Relaxed structures from a DFT study of interstitial H near the interface of monoclinic HfO2(001) on amorphous SiO2

They can include metastable forms and reference structures, such as a clean host or a free molecule. Learned potentials proposed many of the starting structures, and made any amorphous part.

A periodic cell (HHf100O356Si78, charge -1), relaxed in HSE06:
535
Lattice="11.5873 11.5557 0 -11.3424 11.5557 0 0 0 26.6217" pbc="T T T"
O 0.573 4.079 0.045
O -0.918 1.818 0.096
O 2.899 8.64 0.059
O -3.503 8.817 0.101
O 7.956 8.888 0.121
O -7.982 11.333 0.104
O 3.453 11.329 0.106
O -0.837 13.383 0.111
O 0.649 15.639 0.058
O 2.995 20.206 0.066
O 1.231 6.726 0.203
O 1.317 18.297 0.229
O -5.178 15.726 0.321
O 6.297 15.723 0.316
O -1.8 5.285 0.511
O 0.61 9.296 0.513
O -8.509 13.863 0.501
O 2.91 13.86 0.522
O -1.71 16.863 0.513
O 0.718 20.874 0.514
O -3.855 11.784 0.626
O 5.501 7.042 0.703
Hf -5.752 11.412 0.657
Hf 5.687 11.429 0.724
O 7.581 11.832 0.654
Hf 3.598 6.766 0.838
O -6.012 7.036 0.751
Hf 3.666 18.352 0.941
Hf -1.455 9.01 0.969
Hf -1.336 20.581 0.977
Hf 0.828 2.23 1.206
Hf -3.682 4.494 1.248
Hf 0.914 13.79 1.224
Hf -3.573 16.047 1.249
Hf -2.204 12.345 1.411
Hf 9.269 12.353 1.404
Hf -6.61 14.743 1.351
Hf 4.861 14.771 1.399
Hf -9.045 10.106 1.537
Hf 2.417 10.088 1.545
Hf 0.152 5.582 1.575
Hf 0.247 17.146 1.582
O 3.63 4.925 1.743
Hf -4.641 8 1.672
Hf 6.841 8.002 1.671
O -10.128 11.872 1.778
O 1.325 11.869 1.783
O -3.025 14.239 1.817
O 8.453 14.25 1.817
O 3.747 16.474 1.765
O -5.604 9.738 1.894
O 5.869 9.734 1.903
O -0.822 7.348 2
O -0.708 18.914 2.017
O -1.325 10.688 2.402
O 10.138 10.7 2.407
O -5.861 13.011 2.36
O 5.601 13.023 2.379
O 0.921 3.774 2.533
O -3.712 6.173 2.455
O 1.034 15.336 2.545
O -3.588 17.731 2.464
O -8.177 8.361 2.555
O 3.287 8.354 2.552
O -0.623 1.749 2.729
O -2.838 8.668 2.719
O 8.627 8.675 2.729
O -0.51 13.302 2.746
O -7.61 10.962 2.796
O 3.872 10.97 2.776
O -5.022 15.581 2.834
O 6.438 15.581 2.829
O 1.794 17.828 2.831
O 1.651 6.26 2.85
O -1.136 5.112 3.214
O -7.798 14.411 3.203
O 3.67 14.417 3.232
O -1.019 16.67 3.228
O 1.26 9.739 3.27
O -3.188 12.114 3.289
O 8.282 12.122 3.292
O 1.378 21.297 3.266
O -5.574 7.582 3.487
O 5.886 7.576 3.475
Hf -11.119 11.559 3.648
Hf 2.635 4.623 3.68
Hf -1.959 6.967 3.702
Hf 4.838 9.343 3.739
Hf -6.624 9.354 3.743
Hf 0.347 11.554 3.653
Hf -4.193 13.848 3.683
Hf 7.278 13.85 3.69
Hf 2.743 16.181 3.698
Hf -1.845 18.527 3.712
Hf -7.366 12.619 4.019
Hf 4.098 12.614 4.033
Hf -0.595 3.355 4.144
Hf 1.778 7.928 4.122
Hf -2.792 10.301 4.098
Hf 8.67 10.308 4.101
Hf 1.892 19.495 4.125
Hf -5.145 5.695 4.172
Hf -0.481 14.91 4.158
Hf -5.022 17.246 4.17
O 2.066 12.347 4.415
O -9.4 12.353 4.409
O -2.599 3.044 4.508
O 4.328 5.384 4.487
O -4.804 10.028 4.463
O 6.659 10.027 4.465
O -2.482 14.594 4.514
O 4.448 16.947 4.484
O -0.235 7.563 4.567
O -0.112 19.115 4.573
O -0.915 10.557 5.049
O 10.549 10.559 5.048
O -5.478 12.875 5.034
O 5.989 12.876 5.039
O 1.313 3.644 5.092
O -3.244 5.935 5.11
O 1.431 15.196 5.104
O -3.124 17.488 5.12
O -7.822 8.254 5.153
O 3.647 8.251 5.156
O -0.306 1.472 5.334
O 4.38 10.721 5.347
O -0.183 13.024 5.343
O 2.076 6.082 5.424
O -2.505 8.387 5.375
O -7.08 10.722 5.352
O -4.733 15.336 5.393
O 6.735 15.336 5.387
O 2.194 17.633 5.419
O -2.384 19.941 5.379
O -0.96 4.39 5.949
O 1.367 8.973 5.917
O -3.18 11.302 5.925
O 8.282 11.301 5.928
O -7.743 13.614 5.891
O 3.722 13.604 5.905
O 1.488 20.53 5.919
O -5.504 6.599 6.048
O 5.96 6.602 6.046
O -0.842 15.943 5.959
Hf 1.599 1.744 6.277
Hf -2.974 4.06 6.34
Hf -0.605 8.623 6.341
Hf -5.179 10.965 6.293
Hf 6.283 10.961 6.294
Hf 1.72 13.295 6.287
Hf -2.858 15.612 6.348
Hf -0.486 20.177 6.344
Hf 3.934 6.359 6.377
Hf 4.055 17.916 6.374
Hf -8.356 9.659 6.741
Hf 3.107 9.656 6.742
Hf -1.436 11.976 6.714
Hf 10.03 11.979 6.708
Hf -6.023 14.311 6.716
Hf 5.445 14.312 6.718
Hf 0.777 5.07 6.783
Hf -3.761 7.354 6.787
Hf 0.898 16.623 6.79
Hf -3.642 18.905 6.792
O -9.327 11.449 7.038
O 2.137 11.446 7.046
O -4.745 9.13 7.108
O 6.718 9.126 7.109
O -2.37 13.793 7.14
O 9.095 13.795 7.133
O 4.492 16.093 7.145
O 4.375 4.539 7.152
O -0.146 6.86 7.24
O -0.026 18.413 7.242
O -0.586 10.28 7.649
O -0.465 21.837 7.643
O 1.65 3.358 7.706
O -5.136 12.608 7.659
O 6.329 12.608 7.659
O 1.773 14.912 7.715
O -2.895 5.661 7.76
O -7.464 7.962 7.764
O 3.999 7.962 7.767
O -2.774 17.213 7.771
O 0.103 1.292 7.946
O -6.678 10.521 7.933
O 4.785 10.52 7.933
O 2.451 5.916 8.049
O -2.109 8.194 8.041
O 0.227 12.844 7.956
O -4.32 15.18 8
O 7.147 15.183 7.991
O 2.573 17.473 8.043
O -1.987 19.748 8.039
O 2.007 9.301 8.509
O -2.52 11.634 8.521
O 8.949 11.638 8.517
O -7.068 13.986 8.533
O 4.404 13.991 8.539
O 2.131 20.858 8.507
O -0.311 4.709 8.612
O -0.19 16.261 8.62
O -4.799 7.037 8.678
O 6.659 7.032 8.682
Hf -5.797 8.809 8.94
Hf 5.664 8.806 8.941
Hf -10.381 11.114 8.87
Hf 1.086 11.111 8.88
Hf -3.435 13.425 8.905
Hf 8.031 13.427 8.899
Hf 3.321 4.207 8.976
Hf 3.445 15.765 8.976
Hf -1.235 6.511 9.071
Hf -1.116 18.065 9.07
Hf -6.644 12.154 9.284
Hf 4.822 12.154 9.285
Hf 0.155 2.897 9.368
Hf -4.364 5.207 9.428
Hf -2.09 9.832 9.366
Hf 9.373 9.834 9.358
Hf 0.278 14.448 9.377
Hf -4.252 16.76 9.441
Hf 2.485 7.555 9.459
Hf 2.608 19.111 9.455
O -4.076 9.535 9.74
O 7.388 9.536 9.732
O -8.64 11.815 9.66
O 2.825 11.818 9.667
O -1.831 2.437 9.868
O 0.523 7.101 9.933
O -1.709 13.987 9.875
O -6.256 16.44 9.879
O 5.218 16.454 9.863
O 0.647 18.653 9.927
O -0.214 10.132 10.211
O -0.092 21.691 10.199
O 2.012 3.184 10.299
O -4.762 12.4 10.259
O 6.705 12.4 10.254
O 2.138 14.737 10.307
O -2.504 5.359 10.37
O -7.043 7.741 10.389
O 4.419 7.736 10.394
O -2.389 16.926 10.394
O 0.459 0.991 10.544
O -6.331 10.23 10.514
O 5.134 10.228 10.515
O -4.012 14.843 10.536
O 7.453 14.847 10.527
O 2.827 5.603 10.649
O 0.584 12.545 10.556
O 2.955 17.155 10.639
O -1.779 7.904 10.748
O -1.651 19.46 10.736
O 2.104 8.832 11.112
O 8.963 10.95 11.138
O -2.497 10.954 11.146
O -7.033 13.182 11.064
O 4.436 13.18 11.066
O 2.226 20.38 11.112
O -0.219 3.873 11.25
O -0.097 15.42 11.257
O -4.748 6.128 11.526
Hf -9.03 12.761 11.518
Hf 2.44 12.77 11.529
O -4.638 17.669 11.522
Hf -2.256 3.631 11.577
Hf 4.697 5.921 11.643
Hf -4.41 10.466 11.607
Hf 7.057 10.457 11.606
Hf -2.135 15.172 11.588
Hf 4.832 17.48 11.627
Hf 0.102 8.25 11.722
Hf 0.229 19.794 11.719
Hf -0.712 11.534 11.848
Hf 10.75 11.529 11.831
Hf -5.225 13.758 11.802
Hf 6.246 13.757 11.793
Hf -7.617 9.462 11.899
Hf 3.846 9.466 11.899
Hf 1.545 4.593 12.036
Hf 1.665 16.15 12.036
O -8.454 11.134 12.334
O 3.011 11.139 12.341
Hf -3.077 7.046 12.434
O -3.95 8.775 12.396
O 7.512 8.755 12.375
Hf -2.942 18.579 12.39
O -6.352 15.406 12.518
O 5.132 15.425 12.487
O 1.445 6.881 12.595
O 1.578 18.413 12.573
O -0.448 9.839 12.723
O -0.341 21.384 12.704
O 2.524 2.884 12.83
O -1.723 13.198 12.818
O 9.754 13.205 12.795
O 2.663 14.454 12.847
O -4.154 12.23 12.885
O 7.323 12.232 12.876
O -7.468 7.699 12.997
O 3.994 7.709 13.002
O -3.739 14.626 13.044
O 7.735 14.63 13.034
O -2.14 4.964 13.071
O -6.02 10.501 13.088
O 5.443 10.521 13.088
O -2.004 16.495 13.075
O -1.003 7.082 13.209
O -10.661 12.194 13.152
O 0.812 12.222 13.164
O -0.868 18.616 13.193
O 3.267 5.397 13.289
O 3.404 16.937 13.275
Si 4.116 14.686 13.544
O 0.448 4.777 13.647
Si 2.703 6.892 13.607
O -6.576 13.138 13.597
O 4.904 13.179 13.592
Si 8.367 13.265 13.643
Si -7.372 14.635 13.551
Si 2.832 18.429 13.591
Si -3.115 13.261 13.662
O 0.582 16.328 13.659
Si -0.901 5.578 13.937
Si -0.776 17.12 13.947
Si -6.32 11.595 14.245
Si 5.152 11.632 14.23
O 1.601 9.852 14.298
O 1.707 21.36 14.265
O -3.446 6.945 14.412
O -3.294 18.459 14.359
Si -10.652 11.265 14.467
Si 0.831 11.313 14.491
O 2.302 7.438 15.079
O -7.559 11.039 15.072
O 10.772 11.007 15.061
O -0.668 11.053 15.093
O 3.916 11.116 15.084
O -7.548 15 15.066
O 4.014 15.084 15.062
O 2.414 18.952 15.064
O -3.187 13.244 15.283
O 8.317 13.254 15.266
O -5.221 11.789 15.399
O 6.263 11.828 15.369
O -1.103 5.348 15.526
O -2.437 9.109 15.485
O 8.96 9.082 15.508
O -0.988 16.877 15.536
Si 1.723 20.343 15.54
Si 1.637 8.837 15.572
O -9.843 11.942 15.715
O 1.634 12 15.738
Si -3.212 7.708 15.799
Si -3.126 19.202 15.762
O 0.107 8.703 16.048
Si -1.103 9.8 16.036
O 0.181 20.197 15.971
Si -1.013 21.309 16.002
Si 7.004 12.964 16.227
Si -8.577 11.113 16.308
Si 2.908 11.177 16.325
Si -4.497 12.945 16.254
O 6.766 7.866 16.408
O -5.413 14.285 16.414
O 6.121 14.323 16.429
O -4.61 8.037 16.514
Si -6.819 15.106 16.493
Si 4.734 15.177 16.491
O 4.667 5.137 16.719
O -9.016 9.582 16.677
O 2.5 9.639 16.696
O 4.915 16.756 16.761
O -2.375 6.93 16.982
O -2.309 18.441 16.964
Si -1.19 5.835 17.062
Si -1.11 17.367 17.075
O 0.237 6.458 17.507
O -1.346 10.323 17.525
O 10.154 10.288 17.496
O -7.868 14.497 17.543
O 3.664 14.585 17.534
O 0.291 18.049 17.505
O -7.947 11.866 17.57
O 3.516 11.949 17.591
O 4.581 7.674 17.667
O -6.838 7.751 17.671
O 7.291 12.342 17.686
O -4.186 12.372 17.725
Si 6.078 8.308 17.786
O 6.247 9.907 17.848
Si -5.356 8.402 17.881
Si 4.352 17.752 17.918
Si 4.248 6.107 17.951
O -5.239 9.986 18.102
O 2.771 17.626 18.094
O -1.473 4.692 18.214
O 2.688 5.973 18.288
O -1.356 16.25 18.258
Si -8.333 13.213 18.398
Si 3.179 13.32 18.397
O 1.416 1.63 18.648
Si 6.962 11.086 18.689
O 1.605 13.358 18.717
Si 1.321 17.88 18.73
Si 1.211 6.331 18.79
Si -4.488 11.216 18.855
O 5.186 5.575 19.143
Si 9.968 10.538 19.066
Si -1.453 10.635 19.093
O -4.779 7.7 19.236
O 6.695 7.71 19.165
O 5.105 17.238 19.249
O 8.378 10.675 19.36
O -3.028 10.796 19.448
O 10.771 11.879 19.442
O -0.589 11.958 19.388
O 1.225 7.719 19.595
O 0.845 16.635 19.633
O 1.319 19.203 19.632
Si -0.775 4.354 19.671
O 0.63 5.153 19.728
O 4.067 13.348 19.728
Si -0.631 15.961 19.723
Si 0.308 1.414 19.814
O 5.878 11.415 19.833
O -7.516 13.263 19.754
O -0.502 2.797 19.935
O -0.769 9.434 19.946
Si 0.477 13.065 19.852
O -0.757 20.856 19.91
Si 6.258 6.402 20.026
O -5.48 11.662 20.034
O -0.39 14.399 20.039
Si -5.315 6.426 20.067
O -4.097 5.415 20.317
O -9.858 10.059 20.413
O 1.784 10.117 20.44
O -3.789 17.089 20.358
Si 0.675 8.925 20.485
Si 0.683 20.387 20.493
Si 4.901 12.361 20.687
Si -6.704 12.385 20.85
O -1.682 4.828 20.925
O -1.418 16.566 20.991
O -10.257 12.505 21.173
O 1.275 12.554 21.19
O 5.468 6.765 21.396
O -7.82 11.331 21.438
H -3.984 13.549 21.449
Si -3.146 4.981 21.546
O -5.991 6.806 21.497
Si -9.413 11.148 21.534
O 3.762 11.55 21.537
O 5.936 13.249 21.538
Si 2.161 11.233 21.566
Si -2.89 16.723 21.674
O -5.818 15.695 21.888
O 0.527 8.469 22.037
O -6.18 13.287 22.015
O 5.35 15.737 22.004
O 7.868 15.121 22.148
O 0.534 19.954 22.053
Si -4.838 14.39 22.323
Si 6.367 14.536 22.386
Si 5.173 5.579 22.476
O -3.424 15.473 22.496
Si 5.166 17.242 22.58
O -3.171 6.17 22.669
O -2.941 18.048 22.671
O 3.654 5.626 23.004
O -9.888 10.544 22.984
O 1.693 10.599 23.004
O 3.673 17.371 23.113
Si 0.736 9.318 23.395
Si 0.764 20.82 23.398
O -5.286 17.475 23.79
O -5.448 5.824 23.865
O -0.696 9.791 23.945
O 6.191 14.022 23.92
Si -4.051 6.59 23.979
O -5.03 14.035 23.977
Si -3.916 18.269 23.952
O -0.66 21.296 23.974
O -4.323 8.151 24.248
O 7.094 8.258 24.283
O -1.186 12.239 24.334
O 10.336 12.228 24.325
O -0.2 2.982 24.414
O 1.783 4.62 24.352
O -0.103 14.536 24.425
O 1.836 16.214 24.371
Si 3.322 5.076 24.485
O -3.174 10.402 24.5
O 8.249 10.515 24.541
O 1.335 8.401 24.584
O -7.699 12.938 24.574
O 3.666 12.983 24.604
Si 3.341 16.719 24.565
O 1.405 19.932 24.59
O -0.683 5.5 24.756
Si -1.648 10.755 24.799
Si 9.799 10.777 24.816
Si -6.376 13.929 24.821
O -0.616 17.066 24.765
Si 4.939 13.983 24.916
O -7.106 15.369 24.916
O 4.271 15.441 24.941
Si 0.398 4.346 25.052
Si 0.451 15.91 25.068
Si -0.308 1.604 25.198
Si -0.243 13.163 25.211
O -3.27 6.008 25.276
Si -4.172 9.396 25.289
Si 7.265 9.479 25.32
O -3.187 17.662 25.282
O 3.511 6.162 25.625
O -5.503 10.169 25.721
O 1.262 12.638 25.685
O -10.139 12.659 25.665
O 3.57 17.767 25.71
Si -1.735 6.195 25.76
O 5.93 10.245 25.756
Si -1.658 17.783 25.763
O -1.287 7.702 26.011
Si -8.49 12.667 25.954
Si 2.895 12.654 25.993
O -1.171 19.276 26.037
Si 1.394 8.21 26.18
Si 1.489 19.772 26.189
O -1.471 10.746 26.415
O 9.98 10.779 26.433
O -6.076 13.358 26.363
O 5.338 13.398 26.392
